Relaxed point defects in Br2SeS3P2Zn8 (P-4)

Each is one defect in a periodic cell, named by the atoms that it adds and removes. Nearby atoms may have rearranged, and its site needn't be the most stable one. Unless it was free, the lattice is the bulk crystal's, which may come from another functional.

P in place of one Zn atom (Br8P9S12Se4Zn31, charge +1), loosely relaxed in r2SCAN:
64
Lattice="11.1398 0 0 0 11.1398 0 0 0 11.1769" pbc="T T T"
Br 5.6 0.008 0.01
Br 5.547 5.548 0.007
Br 0.044 5.575 0.017
Se 2.773 8.414 0.016
Se 2.829 2.743 0.198
P 1.426 1.373 1.545
Zn 9.542 9.62 1.542
Zn 7.163 1.521 1.631
Zn 9.666 4.108 1.581
Zn 1.543 7.095 1.643
Zn 4.019 9.774 1.593
Zn 7.073 7.014 1.655
Zn 4.118 4.168 1.751
P 8.388 0.002 2.804
P 2.783 0.238 2.844
S 0.241 2.753 2.832
P 8.408 5.557 2.847
S 0.002 8.408 2.815
S 5.546 8.432 2.823
S 5.646 2.825 2.87
P 2.815 5.644 2.86
Zn 9.888 6.823 4.046
Zn 1.244 9.994 3.996
Zn 6.864 9.966 4.04
Zn 9.885 1.175 4.051
Zn 4.352 1.369 4.124
Zn 1.403 4.401 4.125
Zn 6.906 4.389 4.111
Zn 4.306 6.874 4.074
Br 8.342 8.335 5.548
Br 2.765 8.437 5.523
S 0.02 0.008 5.6
S 5.542 0.01 5.569
Br 2.815 2.805 5.637
Br 8.407 2.753 5.576
S 11.139 5.532 5.562
S 5.559 5.582 5.592
Zn 6.736 1.272 7.126
Zn 9.941 4.284 7.145
Zn 1.216 6.759 7.11
Zn 6.77 6.844 7.131
Zn 9.899 9.816 7.105
Zn 4.321 9.877 7.121
Zn 1.205 1.279 7.17
Zn 4.377 4.323 7.179
S 8.303 11.114 8.246
S 8.337 5.541 8.304
P 0.005 8.28 8.255
P 5.538 8.359 8.313
P 0.001 2.779 8.383
P 5.545 2.78 8.387
S 2.784 5.542 8.39
S 2.766 11.131 8.351
Zn 9.62 1.468 9.493
Zn 9.633 7.103 9.492
Zn 1.442 9.543 9.491
Zn 7.048 9.577 9.507
Zn 4.092 1.467 9.573
Zn 1.457 4.019 9.625
Zn 7.05 4.035 9.567
Zn 4.073 7.143 9.562
Br 10.789 10.791 10.805
Se 8.279 8.259 11.148
Se 8.407 2.785 11.163

P in place of one Zn atom (Br8P9S12Se4Zn31, charge +2, atomic moments summing to 0.7 μB), relaxed in r2SCAN:
64
Lattice="11.1398 0 0 0 11.1398 0 0 0 11.1769" pbc="T T T"
Br 5.593 0.012 0.004
Br 5.56 5.535 0.013
Se 2.782 8.386 0.001
Se 2.779 2.722 0.191
Zn 9.601 4.178 1.48
Zn 4.045 9.742 1.541
Zn 7.163 1.518 1.623
Zn 1.541 7.098 1.631
Zn 9.576 9.634 1.553
P 1.537 1.484 1.667
Zn 4.146 4.183 1.746
Zn 7.094 7.043 1.66
P 2.762 0.165 2.842
S 0.239 2.716 2.794
P 2.811 5.641 2.834
P 8.404 5.562 2.849
S 0.006 8.394 2.812
S 5.537 8.429 2.818
P 8.375 11.132 2.793
S 5.637 2.812 2.853
Zn 9.888 6.824 4.046
Zn 1.2 9.956 4.043
Zn 6.856 9.958 4.037
Zn 9.821 1.119 4.115
Zn 4.346 1.383 4.121
Zn 1.425 4.439 4.145
Zn 6.9 4.385 4.105
Zn 4.305 6.863 4.064
Br 8.345 8.34 5.547
Br 2.753 8.42 5.518
S 0.018 0.011 5.621
S 5.527 0.01 5.554
Br 2.805 2.794 5.61
Br 8.389 2.751 5.577
S 11.135 5.537 5.571
S 5.552 5.575 5.582
Zn 6.715 1.268 7.144
Zn 9.922 4.277 7.139
Zn 1.208 6.785 7.128
Zn 6.767 6.837 7.121
Zn 4.331 9.847 7.101
Zn 9.889 9.822 7.107
Zn 1.229 1.269 7.177
Zn 4.367 4.325 7.167
S 8.333 5.541 8.304
P 5.542 8.344 8.312
P 11.124 8.309 8.287
S 2.777 11.106 8.337
S 8.308 11.113 8.269
P 5.525 2.789 8.394
P 11.13 2.76 8.356
S 2.774 5.543 8.384
Zn 9.635 1.46 9.493
Zn 9.609 7.105 9.49
Zn 1.454 9.549 9.506
Zn 7.044 9.565 9.507
Zn 4.097 1.433 9.553
Zn 1.4 4.048 9.573
Zn 7.046 4.037 9.561
Zn 4.094 7.109 9.563
Br 11.001 10.953 10.977
Se 8.396 2.764 11.141
Br 0.039 5.579 11.175
Se 8.309 8.297 11.154

Zn in place of one Br atom (Br7P8S12Se4Zn33, charge +1), relaxed in r2SCAN:
64
Lattice="11.1398 0 0 0 11.1398 0 0 0 11.1769" pbc="T T T"
Zn 11.122 0.015 0.011
Se 2.77 2.763 0.003
Br 5.57 5.561 0.003
Se 8.382 8.378 0.004
Zn 7.104 1.472 1.617
Zn 4.033 4.098 1.63
Zn 9.604 4.104 1.626
Zn 1.53 7.039 1.622
Zn 7.103 7.042 1.621
Zn 4.049 9.668 1.623
Zn 1.592 1.554 1.737
Zn 9.546 9.594 1.743
S 5.575 2.78 2.825
P 2.798 5.587 2.838
P 8.352 5.571 2.839
S 5.579 8.361 2.826
P 2.77 11.113 2.846
P 8.372 0.034 2.853
S 0.005 2.812 2.856
S -0.001 8.332 2.852
Zn 4.28 1.242 4.038
Zn 6.838 4.356 4.044
Zn 6.849 9.923 4.036
Zn 9.879 1.246 4.069
Zn 1.294 4.387 4.064
Zn 4.302 6.806 4.055
Zn 9.854 6.763 4.077
Zn 1.263 9.901 4.065
S 5.573 0.013 5.559
Br 2.792 2.78 5.575
Br 8.368 2.779 5.589
S 0.001 5.56 5.616
S 5.576 5.573 5.585
Br 2.788 8.352 5.589
Br 8.364 8.353 5.576
S 0.005 11.137 5.588
Zn 1.239 1.266 7.105
Zn 6.758 1.298 7.11
Zn 4.347 4.308 7.121
Zn 9.908 4.285 7.146
Zn 6.796 6.838 7.124
Zn 1.215 6.856 7.139
Zn 4.387 9.854 7.097
Zn 9.898 9.878 7.111
S 2.82 0.003 8.303
S 8.334 0.006 8.311
P 0.032 2.767 8.332
P 5.559 2.799 8.34
S 2.778 5.571 8.334
S 8.362 5.567 8.346
P 5.581 8.349 8.33
P 11.123 8.385 8.333
Zn 9.594 1.586 9.448
Zn 1.602 9.53 9.42
Zn 4.096 7.103 9.537
Zn 9.666 7.111 9.548
Zn 7.043 9.603 9.549
Zn 4.102 1.534 9.556
Zn 1.475 4.044 9.557
Zn 7.039 4.038 9.557
Se 8.381 2.769 11.172
Br 0.005 5.566 11.156
Se 2.781 8.366 11.175
Br 5.582 11.121 11.175

Zn in place of one Br atom (Br7P8S12Se4Zn33, charge +3), loosely relaxed in r2SCAN:
64
Lattice="11.1398 0 0 0 11.1398 0 0 0 11.1769" pbc="T T T"
Br 5.569 0.022 0.04
Br 0.036 5.575 0.016
Br 5.587 5.571 0.014
Se 8.369 8.366 0.021
Se 2.791 8.385 0.065
Zn 1.553 1.419 1.39
Zn 9.464 4.307 1.478
Zn 7.157 1.486 1.62
Zn 4.074 4.103 1.633
Zn 7.104 7.054 1.628
Zn 4.179 9.615 1.576
Zn 1.578 7.013 1.661
Zn 9.607 9.651 1.652
P 2.783 0.015 2.849
S 5.617 2.8 2.838
S 0.004 8.313 2.824
P 8.344 11.119 2.841
S 0.047 2.765 2.941
P 2.856 5.56 2.888
P 8.338 5.615 2.913
S 5.587 8.36 2.886
Zn 4.543 1.108 3.906
Zn 1.147 4.588 3.962
Zn 1.354 1.288 4.116
Zn 9.659 1.253 4.135
Zn 6.847 4.366 4.099
Zn 4.313 6.818 4.115
Zn 9.845 6.834 4.106
Zn 1.343 9.68 4.057
Zn 6.889 9.893 4.087
S 0.093 0.018 5.585
Br 8.354 2.802 5.622
S 5.608 5.611 5.625
S 11.132 5.617 5.629
Br 2.819 8.366 5.609
Br 8.402 8.391 5.622
S 5.591 11.137 5.59
Zn 6.768 1.322 7.114
Zn 9.894 4.333 7.133
Zn 1.224 6.889 7.142
Zn 4.385 9.866 7.143
Zn 6.825 6.891 7.172
Zn 4.483 4.502 7.298
Zn 9.78 9.797 7.289
Zn 1.136 1.135 7.391
S 8.321 0.062 8.349
P 5.553 2.807 8.322
P 0.041 2.855 8.305
S 2.787 5.636 8.358
S 8.369 5.586 8.354
P 0.03 8.385 8.367
P 5.59 8.384 8.366
S 2.829 11.118 8.37
Zn 4.098 1.567 9.54
Zn 9.668 1.609 9.484
Zn 7.042 4.051 9.549
Zn 1.503 4.08 9.552
Zn 9.661 7.138 9.554
Zn 4.113 7.161 9.593
Zn 1.497 9.611 9.598
Zn 7.049 9.625 9.591
Br 11.133 0.016 11.169
Se 2.829 2.832 11.162
Se 8.384 2.794 11.163

Zn in place of one Br atom (Br7P8S12Se4Zn33, charge -1), relaxed in r2SCAN:
64
Lattice="11.1398 0 0 0 11.1398 0 0 0 11.1769" pbc="T T T"
Br 5.581 5.56 0.006
Se 2.587 2.564 0.09
Se 8.574 8.566 0.094
Zn 7.17 1.48 1.597
Zn 3.923 3.982 1.581
Zn 9.602 4.029 1.589
Zn 1.569 7.128 1.604
Zn 7.225 7.158 1.581
Zn 3.964 9.654 1.599
Zn 10.03 10.141 1.838
Zn 1.092 1.056 1.879
S 5.587 2.793 2.779
P 2.78 5.573 2.767
P 8.373 5.567 2.761
S 5.559 8.339 2.777
P 8.308 0.029 2.934
S 0.046 8.358 2.924
P 2.833 11.125 2.928
S 11.084 2.795 2.952
Zn 4.351 1.254 4.049
Zn 1.268 4.387 4.005
Zn 6.83 4.398 3.977
Zn 4.311 6.748 3.99
Zn 9.871 6.765 4.009
Zn 6.794 9.888 4.028
Zn 1.363 9.871 4.144
Zn 9.765 1.276 4.165
Br 2.851 2.839 5.541
Br 8.306 8.285 5.538
S 0.005 -0.001 5.586
Br 8.289 2.853 5.649
S 0.004 5.562 5.564
S 5.58 5.567 5.586
Br 2.864 8.271 5.62
S 5.588 11.136 5.589
Zn 1.251 1.34 7.049
Zn 9.893 9.797 7.047
Zn 9.896 4.365 7.146
Zn 1.255 6.765 7.121
Zn 4.4 9.866 7.139
Zn 6.749 1.265 7.173
Zn 4.387 4.305 7.177
Zn 6.758 6.834 7.182
S 2.822 0.044 8.202
P 11.135 8.292 8.226
S 8.337 11.078 8.243
P 0.03 2.841 8.256
P 5.57 2.784 8.408
S 2.799 5.539 8.389
S 8.344 5.587 8.395
P 5.583 8.366 8.401
Zn 9.929 1.26 9.347
Zn 1.15 9.949 9.297
Zn 4.008 1.573 9.571
Zn 1.481 3.971 9.614
Zn 7.112 3.972 9.62
Zn 3.999 7.202 9.577
Zn 9.653 7.198 9.575
Zn 7.111 9.569 9.616
Se 8.539 2.613 11.093
Se 2.615 8.524 11.09
Zn 0.072 11.138 11.094
Br 0.011 5.568 11.172
Br 5.572 11.133 11.172

Zn in place of one Br atom (Br7P8S12Se4Zn33, charge -3), loosely relaxed in r2SCAN:
64
Lattice="11.1398 0 0 0 11.1398 0 0 0 11.1769" pbc="T T T"
Se 2.76 8.297 0.102
Zn 7.094 1.455 1.602
Zn 4.033 4.026 1.634
Zn 9.598 3.979 1.619
Zn 7.162 7.039 1.631
Zn 4.018 9.716 1.624
Zn 9.613 9.656 1.623
Zn 1.511 1.474 1.681
Zn 1.513 6.969 1.729
S 5.621 2.77 2.771
S 11.13 2.76 2.81
P 8.403 5.533 2.807
S 5.616 8.39 2.756
P 8.341 11.12 2.816
P 2.824 0.027 2.861
P 2.803 5.497 2.875
S 11.135 8.337 2.86
Zn 4.381 6.797 3.905
Zn 9.901 1.204 3.961
Zn 6.847 4.333 3.991
Zn 1.277 9.978 4.049
Zn 9.945 6.676 4.057
Zn 6.873 9.9 4.061
Zn 4.147 1.442 4.199
Zn 2.291 4.596 4.958
Br 8.329 2.757 5.547
S 5.699 5.707 5.501
S 5.553 11.012 5.549
S 0.086 5.533 5.619
Br 2.769 8.307 5.558
Br 8.425 8.306 5.564
S 11.098 11.138 5.585
Zn 3.053 2.475 5.929
Zn 4.023 4.518 6.733
Zn 6.621 1.275 7.047
Zn 1.356 1.388 7.03
Zn 9.978 4.244 7.116
Zn 6.823 6.896 7.12
Zn 4.314 9.815 7.125
Zn 9.891 9.938 7.131
Zn 1.143 6.866 7.202
P 5.312 2.886 8.038
S 8.233 0.021 8.284
S 8.321 5.504 8.278
P 11.078 2.684 8.354
S 2.735 5.673 8.444
P 5.557 8.332 8.357
P 11.043 8.382 8.361
S 2.7 10.935 8.396
Zn 3.834 1.628 9.24
Zn 6.845 3.976 9.37
Zn 9.473 1.606 9.492
Zn 1.454 3.986 9.473
Zn 9.595 7.043 9.505
Zn 4.07 7.143 9.612
Zn 6.985 9.627 9.566
Zn 1.412 9.494 9.657
Br 5.544 0.006 11.126
Se 2.766 2.75 11.138
Se 8.191 2.828 11.106
Se 8.358 8.348 11.149
Br 11.107 5.549 11.164
Br 5.574 5.558 11.157
Br 11.089 11.106 11.171

Zn in place of one Br atom (Br7P8S12Se4Zn33, charge +2, atomic moments summing to 0.5 μB), relaxed in r2SCAN:
64
Lattice="11.1398 0 0 0 11.1398 0 0 0 11.1769" pbc="T T T"
Br 5.562 0.011 0.038
Br 0.026 5.561 0.028
Br 5.578 5.561 0.011
Se 8.359 8.355 0.001
Se 2.772 8.402 0.081
Zn 1.465 1.473 1.478
Zn 7.15 1.482 1.617
Zn 4.06 4.093 1.627
Zn 9.543 4.173 1.58
Zn 7.104 7.052 1.628
Zn 9.601 9.64 1.634
Zn 4.107 9.679 1.644
Zn 1.555 7.001 1.678
S 5.601 2.786 2.838
S -0.001 8.323 2.835
P 8.341 11.11 2.83
P 2.706 0.062 2.867
S 0.005 2.759 2.887
P 2.831 5.531 2.896
P 8.342 5.591 2.881
S 5.567 8.359 2.87
Zn 4.469 1.138 3.948
Zn 9.751 1.214 4.073
Zn 1.243 4.423 4.063
Zn 6.853 4.355 4.089
Zn 4.3 6.804 4.096
Zn 9.856 6.799 4.084
Zn 1.27 9.793 4.059
Zn 6.871 9.892 4.071
Zn 1.747 1.664 4.492
S 0.033 0.015 5.559
Br 8.368 2.78 5.593
S 0.007 5.585 5.612
S 5.598 5.598 5.617
Br 2.798 8.37 5.584
Br 8.398 8.379 5.61
S 5.585 11.136 5.587
Zn 6.791 1.314 7.11
Zn 9.896 4.327 7.131
Zn 1.222 6.878 7.128
Zn 6.823 6.896 7.148
Zn 4.362 9.871 7.137
Zn 1.202 1.265 7.21
Zn 9.883 9.854 7.196
Zn 4.473 4.488 7.295
S 2.789 0.004 8.319
S 8.345 0.032 8.324
P 0.031 2.845 8.311
P 5.547 2.787 8.324
S 8.354 5.576 8.345
S 2.788 5.636 8.369
P 0.016 8.37 8.351
P 5.573 8.379 8.355
Zn 4.079 1.543 9.542
Zn 9.678 1.566 9.492
Zn 7.04 4.033 9.551
Zn 1.492 4.075 9.561
Zn 9.665 7.114 9.55
Zn 4.101 7.172 9.616
Zn 1.486 9.612 9.565
Zn 7.051 9.622 9.563
Se 2.803 2.803 11.171
Se 8.39 2.784 11.158
Br 11.134 11.138 11.16

Zn in place of one Br atom (Br7P8S12Se4Zn33, charge -2, atomic moments summing to 0.5 μB), relaxed in r2SCAN:
64
Lattice="11.1398 0 0 0 11.1398 0 0 0 11.1769" pbc="T T T"
Br 0.006 5.568 0.008
Br 5.578 5.565 0.006
Br 5.575 11.136 0
Se 2.575 2.567 0.061
Se 8.567 8.59 0.067
Zn 7.163 1.493 1.614
Zn 3.898 3.952 1.565
Zn 9.6 4.036 1.625
Zn 1.555 7.096 1.621
Zn 7.258 7.19 1.573
Zn 3.987 9.641 1.615
Zn 0.988 0.908 1.816
Zn 10.144 10.247 1.82
S 5.569 2.799 2.799
P 2.784 5.544 2.779
P 8.37 5.591 2.781
S 5.583 8.331 2.801
P 8.318 0.011 2.907
S 11.098 2.776 2.929
S 0.06 8.364 2.922
P 2.821 11.13 2.89
Zn 4.316 1.25 4.037
Zn 1.264 4.358 4.005
Zn 6.836 4.392 3.985
Zn 4.306 6.747 3.986
Zn 9.874 6.798 4.011
Zn 6.807 9.9 4.04
Zn 9.78 1.258 4.142
Zn 1.385 9.874 4.143
S 0.003 5.567 5.541
Br 2.823 2.813 5.556
Br 8.293 2.852 5.62
S 5.578 5.569 5.574
Br 2.871 8.267 5.628
Br 8.34 8.312 5.558
S 0.016 11.137 5.592
S 5.564 11.137 5.571
Zn 1.202 1.31 7.13
Zn 6.745 1.27 7.131
Zn 4.359 4.295 7.135
Zn 9.892 4.376 7.116
Zn 1.225 6.765 7.127
Zn 6.775 6.858 7.136
Zn 9.942 9.844 7.127
Zn 4.394 9.879 7.154
S 2.816 0.015 8.237
S 8.326 11.13 8.225
P 11.097 2.845 8.269
P 0.049 8.313 8.271
P 5.556 2.789 8.365
S 2.798 5.531 8.361
S 8.343 5.615 8.365
P 5.596 8.363 8.377
Zn 9.812 1.375 9.519
Zn 1.333 9.773 9.528
Zn 4.006 1.58 9.554
Zn 1.465 3.961 9.571
Zn 7.039 4.045 9.587
Zn 4.104 7.099 9.58
Zn 9.658 7.217 9.56
Zn 7.125 9.596 9.567
Zn 0.008 11.133 10.926
Se 8.393 2.763 11.125
Se 2.77 8.367 11.129

Zn in place of one S atom (Br8P8S11Se4Zn33, charge +2), loosely relaxed in r2SCAN:
64
Lattice="11.1398 0 0 0 11.1398 0 0 0 11.1769" pbc="T T T"
Br 5.557 0.006 0.01
Br 5.591 5.551 0.012
Se 8.344 8.349 0
Se 2.803 8.361 0.003
Zn 1.822 1.137 1.268
Zn 9.339 4.407 1.307
Zn 7.066 1.49 1.621
Zn 4.073 4.087 1.625
Zn 1.535 7.095 1.63
Zn 7.098 7.054 1.637
Zn 9.599 9.626 1.631
Zn 4.039 9.657 1.645
S 5.57 2.785 2.84
P 2.806 5.589 2.786
S -0.001 8.358 2.845
S 5.571 8.351 2.849
P 8.33 11.129 2.789
Zn 11.135 2.801 2.87
P 8.341 5.592 2.909
P 2.792 11.127 2.907
Zn 4.305 1.254 4.058
Zn 6.827 4.33 4.059
Zn 4.298 6.809 4.063
Zn 9.876 6.822 4.065
Zn 1.259 9.895 4.061
Zn 6.832 9.904 4.055
Zn 9.613 0.967 4.338
Zn 1.53 4.595 4.334
S 5.569 0.007 5.568
Br 2.774 2.783 5.596
Br 8.377 2.78 5.591
S 5.567 5.564 5.576
S 11.12 5.601 5.631
Br 2.781 8.342 5.577
Br 8.368 8.351 5.581
S 0.016 11.099 5.638
Zn 6.76 1.26 7.128
Zn 4.368 4.306 7.131
Zn 6.758 6.856 7.12
Zn 4.363 9.864 7.113
Zn 1.217 1.266 7.172
Zn 9.899 4.307 7.159
Zn 1.236 6.872 7.167
Zn 9.89 9.826 7.176
S 8.342 0.003 8.321
P 5.573 2.786 8.315
P 11.134 2.793 8.315
S 2.795 5.564 8.326
S 8.332 5.577 8.316
P 5.563 8.363 8.339
S 2.796 11.133 8.316
P 0.005 8.353 8.363
Zn 4.101 1.532 9.501
Zn 9.66 1.536 9.483
Zn 1.477 4.032 9.491
Zn 7.029 4.047 9.522
Zn 4.099 7.103 9.548
Zn 9.622 7.122 9.517
Zn 1.516 9.588 9.527
Zn 7.035 9.613 9.552
Se 8.347 2.744 11.142
Se 2.81 2.82 11.141
Br 0.013 5.568 11.16
Br 11.129 11.12 11.16

Zn in place of one S atom (Br8P8S11Se4Zn33, charge +4), loosely relaxed in r2SCAN:
64
Lattice="11.1398 0 0 0 11.1398 0 0 0 11.1769" pbc="T T T"
Br 5.607 5.515 0.017
Se 8.38 8.311 0.003
Br 5.611 11.123 0.002
Zn 9.3 4.511 1.102
Zn 1.906 1.038 1.216
Zn 6.906 7.163 1.483
Zn 7.084 1.481 1.614
Zn 4.03 4.026 1.625
Zn 1.577 7.093 1.61
Zn 4.067 9.652 1.623
Zn 9.63 9.667 1.567
S 5.571 2.764 2.815
P 2.814 5.577 2.768
P 8.339 5.649 2.818
S 0.055 8.42 2.772
P 8.321 11.092 2.756
S 5.551 8.335 2.874
P 2.849 11.108 2.906
Zn 6.611 4.45 3.907
Zn 9.804 7.133 3.983
Zn 6.821 9.904 4.023
Zn 4.337 1.227 4.073
Zn 4.259 6.811 4.059
Zn 1.327 9.894 4.057
Zn 9.583 0.69 4.403
Zn 9.435 4.481 4.409
Zn 1.68 4.718 4.459
Br 8.443 2.675 5.595
Br 2.766 2.773 5.565
S 5.562 5.584 5.568
S 11.04 5.597 5.585
Br 2.765 8.288 5.586
Br 8.36 8.36 5.59
S 5.571 11.093 5.576
S 0.088 11.042 5.656
Zn 4.39 4.237 7.076
Zn 6.761 6.852 7.121
Zn 4.339 9.82 7.111
Zn 6.691 1.077 7.248
Zn 1.258 1.251 7.17
Zn 9.941 9.814 7.182
Zn 1.403 6.963 7.327
Zn 9.976 4.365 7.399
P 5.588 2.742 8.283
P 0.046 2.752 8.346
S 2.861 5.516 8.32
S 8.313 5.575 8.347
P 5.578 8.35 8.327
S 2.803 11.103 8.315
S 8.38 11.084 8.347
P 11.135 8.329 8.388
Zn 4.132 1.491 9.496
Zn 9.666 1.52 9.484
Zn 1.546 3.983 9.499
Zn 7.039 3.972 9.497
Zn 4.14 7.092 9.548
Zn 9.645 7.08 9.537
Zn 1.52 9.573 9.541
Zn 7.047 9.564 9.563
Se 8.353 2.727 11.136
Se 2.842 2.77 11.131
Br 0.063 5.554 11.141
Br 0.009 11.116 11.137
Se 2.837 8.345 11.165

Zn in place of one S atom (Br8P8S11Se4Zn33, charge -2), loosely relaxed in r2SCAN:
64
Lattice="11.1398 0 0 0 11.1398 0 0 0 11.1769" pbc="T T T"
Br 5.587 5.559 0.004
Se 8.336 8.358 0.048
Br 0.017 11.128 0.017
Br 5.633 0.005 0.076
Se 8.294 2.745 0.084
Zn 1.619 1.472 1.547
Zn 1.597 6.909 1.499
Zn 4.092 4.032 1.624
Zn 9.599 4.161 1.552
Zn 4.114 9.668 1.61
Zn 7.117 7.06 1.69
Zn 9.62 9.652 1.686
Zn 7.239 1.419 1.877
S 0.155 2.979 2.599
S 0.017 8.132 2.609
P 8.335 5.536 2.849
P 2.894 5.571 2.808
P 2.831 11.119 2.774
S 5.577 2.721 2.897
S 5.639 8.415 2.89
P 8.626 0.034 3.084
Zn 1.166 9.923 3.783
Zn 9.886 6.752 4.018
Zn 4.236 1.183 4.116
Zn 10.408 1.511 4.101
Zn 6.805 4.35 4.074
Zn 1.394 4.385 4.057
Zn 4.302 6.865 4.063
Zn 6.97 9.96 4.127
Zn 10.593 10.537 5.169
Br 2.786 2.775 5.57
S 0.009 5.534 5.588
S 5.534 5.576 5.583
Br 8.317 8.189 5.604
Br 2.802 8.318 5.568
S 5.581 11.113 5.617
Br 8.19 2.9 5.651
Zn 10.962 1.354 6.48
Zn 4.315 4.233 7.054
Zn 6.761 6.83 7.123
Zn 1.171 6.903 7.106
Zn 6.766 1.262 7.166
Zn 9.868 4.32 7.193
Zn 4.313 9.864 7.188
Zn 10.013 10.072 7.381
P 11.057 2.718 8.317
P 5.535 2.779 8.336
S 2.757 5.534 8.261
P 5.549 8.322 8.34
S 2.742 11.117 8.282
S 8.301 5.573 8.393
P 11.122 8.34 8.429
S 8.22 11.133 8.513
Zn 4.05 1.437 9.437
Zn 1.512 3.922 9.415
Zn 4.052 7.062 9.493
Zn 1.553 9.597 9.517
Zn 9.592 1.547 9.609
Zn 7.001 3.99 9.584
Zn 9.642 7.097 9.598
Zn 6.938 9.572 9.643
Br 0.038 5.468 11.048
Se 2.862 2.776 11.099
Se 2.853 8.334 11.168

Zn in place of one S atom (Br8P8S11Se4Zn33, charge -4), loosely relaxed in r2SCAN:
64
Lattice="11.1398 0 0 0 11.1398 0 0 0 11.1769" pbc="T T T"
Se 2.606 2.71 0.083
Zn 4.052 3.985 1.523
Zn 1.659 7.061 1.526
Zn 7.198 1.438 1.615
Zn 9.62 9.529 1.6
Zn 3.849 9.866 1.726
Zn 9.874 3.714 1.752
Zn 7.024 7.101 1.762
Zn 0.884 2.195 2.376
P 8.297 5.454 2.663
P 3.091 5.704 2.672
P 2.504 0.24 2.755
S 5.565 2.683 2.8
S 0.04 8.182 2.771
S 5.503 8.547 2.82
P 8.404 11.038 2.815
Zn 1.566 4.33 3.595
Zn 10.217 6.095 3.727
Zn 10.027 1.157 3.849
Zn 1.261 9.871 3.942
Zn 4.164 1.156 4.019
Zn 10.637 3.389 4.006
Zn 6.835 4.323 3.995
Zn 4.451 6.873 4.036
Zn 6.887 9.939 4.093
Br 8.343 8.306 5.537
S 5.595 5.581 5.594
Br 2.847 8.37 5.578
S 11.136 10.946 5.592
S 5.514 11.113 5.572
Br 2.959 2.703 5.731
Br 8.016 2.757 5.728
S 0.306 5.752 5.681
Zn 10.169 4.16 6.757
Zn 1.191 1.19 7.038
Zn 6.889 6.829 7.12
Zn 4.347 9.836 7.137
Zn 9.828 9.798 7.094
Zn 6.618 1.285 7.162
Zn 4.343 4.333 7.151
Zn 1.225 7.023 7.284
S 8.474 5.478 8.197
P 0.018 2.729 8.257
P 5.612 8.33 8.309
S 2.796 11.136 8.324
S 8.283 11.134 8.277
P 5.503 2.821 8.416
S 2.792 5.611 8.37
P 11.084 8.462 8.45
Zn 9.658 1.497 9.491
Zn 1.489 3.982 9.528
Zn 7.115 4.037 9.48
Zn 9.655 7.029 9.513
Zn 3.966 1.645 9.61
Zn 4.138 7.11 9.557
Zn 7.039 9.614 9.556
Zn 1.402 9.745 9.63
Br 0.083 5.63 11.045
Br 5.568 0.013 11.142
Se 8.371 2.758 11.103
Br 5.602 5.554 11.063
Se 8.308 8.278 11.144
Se 2.844 8.466 11.12
Br 11.047 11.127 11.164

Zn in place of one S atom (Br8P8S11Se4Zn33, charge +1, atomic moments summing to 0.5 μB), relaxed in r2SCAN:
64
Lattice="11.1398 0 0 0 11.1398 0 0 0 11.1769" pbc="T T T"
Br 5.595 0 0
Br 5.581 5.545 0.02
Se 2.808 8.343 0.008
Se 8.352 8.342 0.007
Zn 9.401 4.378 1.401
Zn 1.553 1.286 1.458
Zn 7.082 1.509 1.627
Zn 4.019 4.067 1.629
Zn 1.536 7.066 1.635
Zn 7.093 7.056 1.643
Zn 4.053 9.649 1.635
Zn 9.618 9.653 1.615
P 8.351 0.01 2.793
Zn 0.083 2.744 2.781
S 5.572 2.79 2.843
P 2.756 5.549 2.828
S -0.001 8.359 2.839
P 2.81 11.124 2.845
P 8.338 5.614 2.922
S 5.566 8.337 2.863
Zn 4.289 1.235 4.049
Zn 1.294 9.909 4.031
Zn 6.836 9.924 4.04
Zn 6.831 4.33 4.057
Zn 4.272 6.767 4.063
Zn 9.867 6.845 4.089
Zn 1.24 4.517 4.187
Zn 9.674 1.043 4.289
S 5.576 0.007 5.568
Br 2.768 2.809 5.558
Br 8.369 2.782 5.603
S 5.571 5.555 5.583
Br 2.798 8.337 5.577
Br 8.356 8.381 5.588
S 0.04 11.118 5.61
S 11.1 5.666 5.679
Zn 1.249 1.293 7.135
Zn 6.769 1.263 7.125
Zn 4.349 4.288 7.118
Zn 6.765 6.845 7.124
Zn 4.366 9.858 7.104
Zn 9.916 4.316 7.168
Zn 1.257 6.883 7.18
Zn 9.922 9.852 7.157
P 0.014 2.794 8.32
P 5.583 2.789 8.318
S 2.804 5.561 8.334
S 8.336 5.574 8.336
P 5.57 8.36 8.336
S 2.804 11.132 8.302
S 8.351 11.137 8.314
P 0.02 8.369 8.362
Zn 4.105 1.531 9.503
Zn 9.673 1.53 9.491
Zn 1.526 3.994 9.523
Zn 4.101 7.102 9.55
Zn 9.647 7.125 9.523
Zn 1.521 9.603 9.546
Zn 7.038 4.038 9.551
Zn 7.045 9.608 9.552
Br 11.115 11.053 11.082
Se 2.819 2.751 11.154
Se 8.384 2.763 11.167
Br 0.012 5.551 11.161
